Relaxed point defects in GaAs (P63mc)

Each is one defect in a periodic cell, named by the atoms that it adds and removes. Nearby atoms may have rearranged, and its site needn't be the most stable one. Unless it was free, the lattice is the bulk crystal's, which may come from another functional.

One As vacancy (As23Ga24, charge +3), relaxed in r2SCAN:
47
Lattice="7.9883 0 -6.5866 -3.9941 6.918 -6.5866 3.9941 6.918 6.5866" pbc="T T T"
Ga 4.016 4.599 -9.831
Ga 1.602 7.844 -9.733
As 3.958 4.601 -7.398
As 1.952 8.044 -7.375
As 5.99 8.064 -7.39
Ga 1.959 5.72 -6.568
Ga 5.939 5.74 -6.601
Ga 3.967 9.217 -6.646
Ga 7.993 9.216 -6.567
Ga 5.995 12.654 -6.592
As 3.989 2.358 -4.156
As 5.946 5.804 -4.153
As 4.005 9.246 -4.181
As -1.992 5.717 -4.147
As 2.014 5.774 -4.118
As 7.992 9.234 -4.118
As 0.054 9.286 -4.137
As 6.032 12.65 -4.146
Ga 0.047 4.611 -3.296
Ga 3.996 4.635 -3.253
Ga 2.048 8.078 -3.298
Ga 5.99 8.121 -3.295
Ga 3.997 11.525 -3.29
Ga 7.998 5.117 -3.154
Ga 0.044 11.557 -3.236
Ga -1.552 7.835 -3.147
As 2.03 1.113 -0.821
As 3.987 4.615 -0.82
As 7.96 4.634 -0.805
As -0.013 4.657 -0.814
As 9.907 8.03 -0.838
As 1.983 8.074 -0.841
As 5.953 8.069 -0.84
As -0.013 11.511 -0.808
As 3.979 11.504 -0.836
Ga -0.031 2.287 -0.53
Ga 3.968 2.334 0.004
Ga 2.008 5.778 -0.029
Ga 5.948 5.785 0.016
Ga 3.966 9.208 -0.002
Ga 7.932 9.218 -0.026
Ga 1.987 12.637 -0.021
As 2.072 5.771 2.428
As 6.006 5.768 2.464
As 4.015 9.228 2.464
Ga 2.005 8.089 3.266
Ga 6.007 8.062 3.285

One As vacancy (As23Ga24, charge +2, atomic moments summing to 0.4 μB), relaxed in r2SCAN:
47
Lattice="7.9883 0 -6.5866 -3.9941 6.918 -6.5866 3.9941 6.918 6.5866" pbc="T T T"
Ga 4.008 4.596 -9.866
Ga 1.9 7.995 -9.836
As 3.963 4.594 -7.417
As 1.986 8.049 -7.409
As 5.968 8.076 -7.409
Ga 1.972 5.731 -6.581
Ga 5.939 5.751 -6.615
Ga 3.967 9.206 -6.585
Ga 7.977 9.21 -6.58
Ga 5.996 12.645 -6.593
As 5.956 5.797 -4.16
As 4.022 2.334 -4.132
As -1.995 5.739 -4.127
As 2.002 5.782 -4.123
As 7.992 9.219 -4.122
As 0.008 9.261 -4.148
As 3.987 9.258 -4.133
As 6.024 12.672 -4.143
Ga 2.021 1.148 -3.288
Ga 0.038 4.604 -3.293
Ga 3.991 4.633 -3.284
Ga 2 8.08 -3.286
Ga 5.988 8.113 -3.286
Ga 0.046 11.533 -3.268
Ga 4 11.55 -3.275
Ga 7.992 4.951 -3.195
Ga -1.837 7.979 -3.236
As 2.03 1.116 -0.812
As -0.012 4.638 -0.807
As 3.985 4.614 -0.838
As 7.965 4.608 -0.808
As 9.925 8.035 -0.82
As 1.975 8.068 -0.832
As 5.967 8.068 -0.832
As -0.007 11.508 -0.827
As 3.978 11.513 -0.826
Ga -0.021 2.281 -0.327
Ga 3.997 2.325 -0.015
Ga 2.004 5.768 -0.02
Ga 5.953 5.774 0.001
Ga 3.97 9.206 -0.004
Ga 7.944 9.219 0.001
Ga 1.981 12.639 0.003
As 2.063 5.757 2.437
As 6.007 5.771 2.458
As 4.02 9.214 2.46
Ga 2.009 8.073 3.283
